Relaxed structures: amorphous Ta56Ni26La18

A learned potential made each cell by melting and quenching, and DFT then relaxed it at 0 K.

A cell of the glass, with its volume free (18 La, 26 Ni and 56 Ta atoms), relaxed in r2SCAN:
100
Lattice="12.53 0 0 0 12.53 0 0 0 12.53" pbc="T T T"
Ta 9.518 1.27 0.147
Ni 11.93 0.984 0.2
Ta 1.756 8.236 0.255
La 5.591 2.064 0.441
Ni 8.825 6.91 0.592
La 2.074 3.076 0.742
Ta 2.933 10.525 0.662
Ta 11.141 8.454 0.809
Ta 7.368 12.014 0.785
La 8.152 4.329 1.011
Ni 4.323 7.646 1.048
Ta 8.544 9.57 1.09
Ta 5.587 9.84 1.14
Ta 11.041 11.458 1.434
Ni 4.453 12.447 1.365
Ni 10.837 5.55 1.457
Ni 2.175 6.06 1.747
Ni 8.38 2.055 2.217
La 1.522 0.373 2.306
Ni 3.959 4.499 2.389
Ni 6.992 7.845 2.362
Ta 0.621 9.846 2.444
La 11.372 2.819 2.466
Ta 12.449 7.135 2.799
Ta 9.412 7.016 2.913
Ta 9.379 12.457 3.067
Ta 7.348 10.514 3.392
La 3.248 7.881 3.501
Ta 10.393 9.567 3.545
Ta 4.283 11.087 3.471
La 6.061 5.732 3.782
La 6.664 1.008 4.231
La 3.635 2.437 4.165
Ni 11.279 5.257 4.183
Ni 5.587 8.868 4.161
La 1.411 4.945 4.383
Ni 1.96 10.741 4.392
Ta 11.844 11.604 4.591
Ni 10.05 1.267 5.046
La 9.161 4.157 5.009
Ni 10.382 7.462 5.011
Ta 0.494 8.722 5.123
Ni 1.258 0.444 5.179
Ta 8.125 8.684 5.162
Ta 12.203 2.268 5.617
Ta 8.988 11.473 5.658
Ta 3.644 12.298 5.777
Ta 6.085 10.807 5.947
Ni 2.345 7.252 6.228
Ta 3.39 9.596 6.487
Ta 10.833 9.564 6.626
Ta 11.701 6.462 6.663
Ta 5.832 8.073 6.654
Ni 11.681 4.136 7.029
Ta 1.119 10.985 7.035
Ta 8.533 6.899 7.12
Ta 1.998 1.572 7.212
Ta 11.614 0.184 7.37
La 2.397 4.888 7.575
Ni 7.401 12.106 7.627
La 5.342 1.311 7.697
La 9.043 2.062 7.742
La 6.108 4.779 7.658
Ta 0.839 8.159 8.091
Ta 8.25 9.751 8.082
Ni 3.375 11.902 8.372
Ta 3.818 7.725 8.483
Ni 9.625 11.753 8.601
Ta 9.909 4.826 8.685
Ta 5.238 10.25 8.718
Ta 0.029 2.646 8.77
Ta 10.425 7.683 8.788
Ta 6.688 7.822 9.33
Ta 11.795 10.473 9.25
Ta 12.408 5.672 9.448
Ta 1.28 0.035 9.494
Ta 2.235 9.872 9.914
La 3.472 2.669 9.97
Ni 5.01 6.073 10.062
Ta 11.065 0.675 10.247
Ni 6.477 3.513 10.168
La 7.402 0.719 10.274
Ta 2.239 6.829 10.446
Ta 7.828 5.56 10.481
Ni 1.364 4.193 10.788
Ta 12.267 8.262 10.788
Ni 8.982 3.269 10.926
Ta 9.082 8.399 10.988
Ni 0.846 1.796 11.126
Ta 6.989 10.177 11.064
Ta 4.43 8.745 11.173
Ta 4.572 11.648 11.213
Ta 11.4 3.445 11.343
Ta 10.385 6.019 11.37
Ta 9.821 10.988 11.453
Ni 2.471 0.182 11.916
Ta 0.305 10.948 11.991
La 4.456 5.225 12.321
Ta 6.647 7.53 12.287
Ta 0.359 5.91 12.5

A cell of the glass, with its volume free (18 La, 26 Ni and 56 Ta atoms), relaxed in r2SCAN:
100
Lattice="12.4872 0 0 0 12.4872 0 0 0 12.4872" pbc="T T T"
Ni 6.244 12.447 0.016
La 4.324 2.274 0.051
La 11.676 2.457 0.259
La 11.988 8.402 0.465
La 7.989 3.467 0.638
La 7.359 9.27 0.719
Ta 2.152 10.226 0.666
La 9.209 0.237 1.26
La 2.151 4.41 1.337
Ta 1.616 0.673 1.395
La 5.699 5.889 1.484
Ni 4.004 11.843 1.46
Ni 8.435 6.08 2.003
Ta 12.26 11.139 2.013
Ta 9.757 9.716 2.338
La 1.898 7.696 2.478
La 6.11 0.331 2.587
Ni 5.616 3.303 2.635
Ni 0.557 2.742 2.794
Ni 7.497 8.007 3.205
La 4.81 9.079 3.241
Ni 7.8 4.06 3.285
La 11.409 5.178 3.32
Ni 9.94 7.452 3.279
Ta 2.35 11.153 3.292
Ni 7.975 11.039 3.657
La 3.309 2.027 3.928
Ta 0.354 0.627 4.029
Ni 1.593 4.709 4.207
Ta 11.738 8.906 4.231
Ta 10.478 11.374 4.398
La 4.739 5.348 4.547
La 9.862 2.391 4.582
Ta 8.37 6.056 4.635
Ta 1.159 7.016 5.122
Ni 0.349 2.812 5.19
Ta 8.585 9.093 5.161
Ni 2.578 9.26 5.262
Ni 6.375 7.359 5.42
La 6.611 2.436 5.471
Ni 2.937 12.123 5.458
La 5.629 11.307 5.634
Ta 0.551 10.824 5.679
Ta 10.743 7.026 6.008
Ta 8.71 11.981 6.303
Ta 2.377 3.805 6.408
Ni 7.038 5.063 6.495
Ta 11.28 0.336 6.716
Ta 3.161 7.017 6.826
Ta 1.442 0.989 7.004
Ni 4.737 3.942 7.13
Ta 5.299 8.798 7.113
Ta 9.49 4.824 7.289
Ta 10.505 9.652 7.26
Ta 4.156 1.235 7.449
Ta 11.835 3.185 7.425
Ta 0.534 5.59 7.387
Ta 8.255 7.479 7.432
Ta 0.678 8.505 7.547
Ta 2.808 10.606 7.477
Ta 9.371 1.849 7.999
Ta 7.68 10.152 7.958
Ta 5.591 6.175 8.114
Ta 6.927 0.476 8.279
Ta 7.198 3.442 8.439
Ta 0.246 11.274 8.524
Ni 3.242 5.309 8.732
Ta 10.816 6.798 8.877
Ta 1.939 3.114 9.018
Ta 4.995 10.903 8.997
Ta 9.887 11.693 9.216
Ta 3.681 8.167 9.308
Ta 12.074 1.397 9.494
Ta 4.757 2.997 9.528
Ta 2.474 0.304 9.563
Ta 7.979 5.924 9.705
Ta 1.285 6.723 9.776
Ta 6.372 8.404 9.949
Ta 9.681 3.523 10.046
Ta 9.081 8.819 10.016
Ta 11.754 9.227 10.009
Ta 12.248 4.43 10.125
Ta 2.011 9.966 10.314
Ni 5.03 0.45 10.389
Ta 7.349 1.6 10.721
Ta 7.379 11.174 10.671
Ta 4.67 5.836 10.804
Ni 9.81 0.963 10.963
Ni 6.63 4.19 10.956
Ni 2.448 4.571 11.037
Ni 1.493 2.003 11.358
Ta 0.205 11.886 11.504
Ta 4.623 10.466 11.706
Ni 7.074 6.66 11.843
Ni 2.865 12.298 11.852
Ta 2.564 7.517 11.986
Ta 10.144 10.697 11.951
La 9.996 6.229 12.125
Ni 4.902 8.011 12.241
Ni 0.528 5.757 12.309

A cell of the glass, with its volume free (18 La, 26 Ni and 56 Ta atoms), relaxed in r2SCAN:
100
Lattice="12.5099 0 0 0 12.5099 0 0 0 12.5099" pbc="T T T"
Ni 4.299 11.418 0.005
La 4.619 1.91 0.22
Ta 0.734 2.087 0.221
Ni 6.694 4.752 0.505
Ta 8.407 7.224 0.522
Ta 10.355 1.388 0.644
Ni 0.963 4.598 0.636
Ta 10.962 8.881 0.651
Ta 12.372 11.628 0.997
Ta 1.293 9.272 1.098
La 7.202 12.315 1.125
Ta 8.984 4.386 1.339
La 5.515 9.124 1.531
Ni 7.424 2.469 1.662
Ni 2.971 7.642 1.86
Ta 11.536 3.817 2.085
Ni 5.215 3.636 2.231
Ta 0.547 6.647 2.197
Ta 10.186 11.62 2.414
La 2.909 11.74 2.47
Ta 10.347 6.672 2.6
Ta 8.715 9.131 2.568
Ta 12.349 1.172 2.841
La 2.182 3.557 3.031
Ta 7.672 6.537 3.14
Ta 9.482 1.934 3.292
La 4.656 6.204 3.251
Ta 11.483 9.19 3.424
Ni 1.589 8.774 3.542
Ni 5.794 10.741 3.811
Ta 6.968 3.828 3.892
La 5.069 1.153 4.015
Ni 2.118 6.32 4.089
Ta 8.027 11.763 4.116
Ni 11.864 5.48 4.241
Ta 0.62 11.114 4.152
Ta 9.471 4.511 4.473
Ta 11.869 3.003 4.915
Ta 7.14 8.867 4.863
Ta 10.929 0.105 5.017
Ni 1.156 1.034 5.032
Ni 9.385 10.086 5.032
La 3.817 8.932 5.185
Ta 9.783 7.489 5.318
Ta 7.814 1.583 5.494
Ta 0.219 7.436 5.479
Ni 1.108 4.941 5.781
Ta 7.02 6.276 5.779
La 4.218 4.134 5.948
Ta 11.515 10.091 6.28
Ni 2.554 6.837 6.387
La 2.752 12.364 6.648
Ta 7.637 3.908 6.795
La 6.178 11.332 6.829
Ni 5.66 1.789 6.936
Ta 10.1 2.248 6.949
Ta 10.964 5.107 6.883
Ta 1.388 2.845 6.972
Ta 9.33 11.97 7.145
Ni 6.378 8.373 7.198
Ta 12.19 0.428 7.637
Ta 8.837 9.172 7.577
Ta 11.291 7.851 7.923
Ni 3.657 2.169 7.991
La 1.666 9.433 7.958
Ta 0.933 5.964 8.126
Ta 8.607 6.433 8.206
Ni 4.467 9.59 8.228
La 4.348 6.658 8.294
Ta 7.545 1.414 8.46
Ta 12.054 3.104 8.968
Ni 2.49 4.052 9
Ta 9.116 3.717 9.126
Ta 11.091 10.626 9.147
Ni 1.261 11.56 9.46
Ta 1.85 1.614 9.638
La 5.639 3.823 9.589
Ta 8.253 11.012 9.633
Ta 9.887 1.017 9.724
Ta 11.011 5.706 9.682
La 4.659 12.221 9.747
La 6.522 8.298 10.248
Ta 9.73 8.27 10.432
Ta 0.104 7.852 10.578
Ta 12.137 0.468 10.797
Ta 1.004 4.944 10.789
Ni 7.339 0.486 10.856
La 3.177 9.102 11.035
Ta 8.468 5.488 11.079
Ni 0.063 10.257 11.278
Ni 2.663 3.195 11.491
Ta 10.816 3.485 11.539
Ni 6.349 10.717 11.529
Ta 8.04 2.66 11.641
Ta 10.026 11.311 11.796
Ta 1.98 12.001 11.844
La 4.033 5.585 12.324
Ni 1.462 6.944 12.424
Ni 8.338 9.653 12.43
Ta 11.137 6.147 12.455

A cell of the glass, with its volume free (18 La, 26 Ni and 56 Ta atoms), relaxed in r2SCAN:
100
Lattice="12.4377 0 0 0 12.4377 0 0 0 12.4377" pbc="T T T"
Ni 0.55 8.252 0.071
La 9.541 3.44 0.197
Ta 11.399 6.081 0.272
La 8.261 6.772 0.38
Ni 5.629 7.363 0.434
Ni 10.692 0.927 0.617
Ta 0.709 0.69 0.739
La 3.509 12.256 0.709
Ni 2.931 2.745 0.919
Ta 0.4 3.612 1.018
Ta 10.75 8.836 1.402
La 6.864 1.431 1.457
La 5.504 4.492 1.531
La 6.238 10.111 1.627
Ta 1.05 9.938 1.696
Ni 2.488 4.872 2.276
Ta 0.504 6.71 2.269
Ta 11.058 11.449 2.252
Ni 9.141 0.495 2.602
La 3.928 7.603 2.585
Ni 3.483 10.254 2.598
Ta 11.707 1.884 2.986
Ni 4.698 2.079 2.967
Ta 10.833 4.686 3
Ni 8.247 4.678 3.148
Ni 10.326 7.101 3.146
Ta 2.136 2.232 3.2
Ni 5.33 12.065 3.441
Ta 0.835 11.998 3.599
La 7.501 6.906 3.742
Ni 0.724 4.27 3.76
Ta 9.19 2.582 3.913
La 8.457 10.187 3.944
Ta 11.734 9.213 4.045
Ni 1.715 9.439 4.208
Ta 3.854 4.506 4.335
Ni 5.291 9.497 4.287
Ta 1.961 6.761 4.495
Ta 7.187 0.768 4.693
Ta 3.238 11.64 4.685
Ta 10.58 0.128 5.069
Ta 6.6 3.49 5.079
Ta 11.862 6.12 5.227
Ta 4.133 1.772 5.338
Ni 10.001 7.871 5.508
Ta 11.412 3.05 5.794
Ta 9.315 4.936 5.858
Ta 1.144 1.072 6.038
Ta 3.369 9.125 5.992
Ta 5.732 11.212 5.985
Ta 1.777 3.78 6.069
La 5.456 6.693 6.143
Ta 0.845 10.975 6.48
Ta 8.812 2.105 6.649
Ta 10.542 10.177 6.575
Ta 0.487 8.307 6.672
Ta 8.303 11.912 7.022
Ta 4.558 4.157 7.065
Ta 2.397 6.372 7.052
La 7.581 8.678 7.093
Ta 6.004 1.537 7.439
Ta 3.615 11.802 7.467
Ta 7.283 4.073 7.846
Ta 12.117 5.253 7.848
Ta 11.04 0.394 7.915
Ni 4.838 9.477 8.013
Ta 3.106 2.015 8.054
Ni 8.761 6.037 8.102
Ta 10.568 7.834 8.106
Ta 0.424 2.532 8.399
Ta 2.364 9.41 8.599
Ni 6.201 11.521 8.604
Ta 10.187 3.385 8.728
Ni 3.763 7.333 8.873
Ta 12.097 10.14 9.012
Ta 2.401 4.565 9.061
Ta 9.449 10.53 9.166
Ta 1.5 12.357 9.353
Ta 5.062 3.275 9.712
Ni 8.518 7.921 9.731
La 5.964 6.182 9.941
Ta 4.53 0.624 9.982
La 7.999 1.312 10.008
Ni 3.92 10.788 10
Ni 8.138 4.478 10.13
La 0.755 7.245 10.083
Ta 10.151 5.945 10.215
La 6.503 9.491 10.431
Ta 12.275 4.109 10.637
Ta 11.72 1.273 10.716
Ta 2.164 2.334 10.894
Ni 1.642 10.295 11.021
Ta 10.484 8.644 11.062
Ni 6.688 3.606 11.68
Ni 5.861 11.795 11.716
La 3.545 8.759 11.861
Ta 11.888 10.914 11.852
Ni 4.797 2.168 11.957
La 2.724 5.399 12.066
La 8.847 11.386 12.255

A cell of the glass, with its volume free (18 La, 26 Ni and 56 Ta atoms), relaxed in r2SCAN:
100
Lattice="12.5057 0 0 0 12.5057 0 0 0 12.5057" pbc="T T T"
La 7.033 10.975 0.091
Ni 11.017 2.404 0.42
Ta 2.602 4.287 0.36
Ta 10.286 4.991 0.915
Ta 6.062 7.585 0.855
Ni 3.414 11.103 0.874
La 7.414 2.348 1.071
Ni 9.643 9.687 1.171
La 10.504 12.328 1.171
Ni 4.099 2.39 1.422
Ta 11.995 9.224 1.586
Ni 0.177 3.613 1.701
Ta 5.318 4.642 1.704
Ta 0.582 6.259 1.746
Ta 3.483 6.765 1.906
La 1.447 1.02 1.952
Ta 7.878 5.943 1.993
Ta 2.048 9.096 2.119
Ta 4.86 0.17 2.244
Ta 4.948 9.671 2.447
Ta 10.395 7.329 2.493
Ta 7.749 8.911 2.577
Ni 0.415 10.975 2.899
Ta 2.399 3.936 3.021
Ni 6.842 11.236 3.166
Ni 2.968 11.326 3.266
La 9.889 2.269 3.351
Ni 7.115 1.034 3.527
Ta 5.716 7.189 3.647
Ni 9.512 5.072 3.675
Ta 12.055 4.916 3.792
Ta 5.056 2.465 3.925
Ni 11.584 0.113 3.974
Ta 0.196 8.087 4.227
La 10.091 10.402 4.16
Ta 7.208 4.268 4.304
Ni 8.186 7.239 4.328
Ni 3.051 1.128 4.424
Ta 4.479 5.106 4.554
Ta 2.156 6.323 4.566
Ta 3.334 8.988 4.634
Ta 4.8 11.836 5.004
Ta 10.37 6.8 5.234
Ta 6.262 9.37 5.31
Ni 7.539 11.817 5.319
La 0.088 2.18 5.488
La 1.255 11.273 5.488
Ta 2.793 3.335 5.746
Ta 7.239 1.735 5.891
Ta 9.393 3.993 6.177
Ni 4.712 1.53 6.42
Ta 0.129 5.49 6.442
Ta 4.541 7.267 6.499
Ta 7.345 6.361 6.586
La 10.078 0.53 6.658
Ta 5.651 3.962 6.712
Ta 1.693 8.076 6.944
Ni 11.762 8.123 7
La 9.047 9.351 7.011
Ta 3.936 10.012 7.164
Ta 2.817 5.458 7.454
Ta 10.164 6.14 7.795
La 2.697 0.661 7.968
Ni 8.654 2.062 8.12
Ta 6.226 8.657 8.133
Ni 12.351 1.315 8.219
Ni 1.175 3.611 8.173
La 6.488 11.938 8.173
Ni 6.243 2.192 8.277
Ni 3.808 3.206 8.297
La 12.145 10.736 8.451
Ta 11.117 3.598 8.644
Ta 8.051 4.264 8.815
Ta 5.507 5.75 8.978
Ni 2.4 10.168 9.113
Ta 0.3 6.195 9.256
Ta 8.128 7.08 9.357
Ta 3.372 7.695 9.372
Ta 10.71 8.281 9.629
Ni 4.726 10.113 9.786
Ni 0.872 8.49 9.892
Ta 2.602 4.746 10.112
Ta 8.365 9.8 10.057
La 9.861 0.328 10.197
Ni 7.558 1.712 10.353
Ta 10.159 5.603 10.553
La 0.738 1.86 10.732
Ta 6.126 8.128 10.768
La 5.185 2.976 10.919
Ta 9.422 3.148 11.189
La 4.175 12.396 11.213
Ni 10.406 10.06 11.439
Ta 7.36 5.314 11.629
Ta 4.467 6.06 11.695
La 0.907 10.586 11.687
Ta 12.502 4.61 11.751
Ta 1.821 6.995 11.875
Ta 11.607 7.416 12.084
Ta 8.8 7.768 12.247
Ta 3.865 8.994 12.169

A cell of the glass, with its volume free (18 La, 26 Ni and 56 Ta atoms), relaxed in r2SCAN:
100
Lattice="12.4687 0 0 0 12.4687 0 0 0 12.4687" pbc="T T T"
La 2.705 8.342 0.108
Ta 7.481 6.239 0.163
Ni 10.217 10.806 0.165
Ta 5.909 3.577 0.267
Ta 2.53 4.687 0.334
La 5.889 8.851 0.327
La 11.982 7.985 0.437
Ta 8.93 3.71 0.666
Ta 2.642 12.072 0.751
Ni 11.385 2.207 0.983
Ta 12.042 4.571 1.169
Ta 4.763 6.023 1.45
La 6.139 0.233 1.48
Ta 1.649 2.101 1.775
Ni 4.105 3.202 2.005
Ta 9.67 6.306 1.982
La 12.454 11.158 2.057
Ni 1.444 6.814 2.171
La 9.052 9.467 2.225
Ni 7.205 2.602 2.304
La 9.765 0.657 2.382
Ni 7.421 4.961 2.374
Ni 3.759 0.881 2.529
Ta 3.879 10.288 2.669
Ni 11.897 8.037 3.045
Ni 6.47 10.184 3.043
Ni 1.723 9.066 3.094
Ta 9.811 3.717 3.158
Ta 2.163 4.766 3.161
Ta 6.76 7.376 3.159
Ta 5.367 4.645 3.714
Ta 3.904 7.429 3.736
Ta 12.438 2.659 3.797
Ta 11.693 5.638 3.822
Ni 5.39 2.091 4
Ta 1.736 12.462 4.06
Ni 9.822 7.524 4.379
Ta 4.516 12.194 4.614
Ni 11.789 12.41 4.614
Ta 2.909 2.489 4.713
Ta 8.466 5.561 4.751
Ta 1.389 7.231 4.95
Ta 5.456 9.415 5.062
Ni 10.43 1.686 5.191
La 7.873 2.313 5.22
Ni 7.841 8.7 5.241
La 11.223 9.624 5.173
Ta 2.657 10.041 5.28
Ta 3.475 5.376 5.681
La 7.692 11.568 5.658
Ta 0.893 4.431 5.788
Ta 6.072 6.592 5.877
Ta 10.587 3.992 6.067
Ni 0.692 11.244 6.307
Ni 5.009 1.267 6.433
Ta 5.498 3.663 6.496
Ta 0.4 1.729 6.553
Ta 11.55 6.535 6.569
Ta 3.765 8.028 6.798
Ta 2.688 0.198 6.851
Ni 0.94 8.719 6.908
Ta 8.828 7.319 7.016
Ta 4.858 11.049 7.25
Ta 2.875 3.286 7.487
Ni 8.981 9.686 7.501
Ta 7.885 4.636 7.582
La 10.613 12.075 7.571
Ta 6.415 8.791 7.792
Ta 1.677 6.187 7.94
Ta 4.6 5.976 8.293
Ta 7.059 1.934 8.362
Ta 9.732 2.651 8.389
Ta 0.118 3.802 8.574
Ni 0.686 11.864 8.56
Ta 10.25 5.468 8.919
Ta 4.46 1.275 8.956
La 11.559 8.586 8.967
La 2.429 9.66 9.071
La 7.588 11.475 9.216
Ta 1.782 1.456 9.344
Ni 11.748 1.475 9.418
Ta 5.532 3.783 9.533
Ta 7.367 6.605 9.557
Ni 4.961 8.13 9.794
Ta 2.805 4.145 10.072
Ni 2.674 6.738 10.238
Ta 8.099 4.102 10.549
Ni 2.476 12.002 10.73
Ta 0.369 5.593 10.788
La 8.879 8.971 10.843
La 4.998 11.279 10.932
Ni 6.084 1.773 10.965
Ta 10.802 3.407 10.954
Ta 5.04 5.923 11.217
La 8.825 0.977 11.343
La 12.194 12.084 11.38
Ta 0.834 2.806 11.63
Ta 10.056 6.009 11.664
Ta 3.534 1.925 11.887
Ni 7.804 11.018 12.332
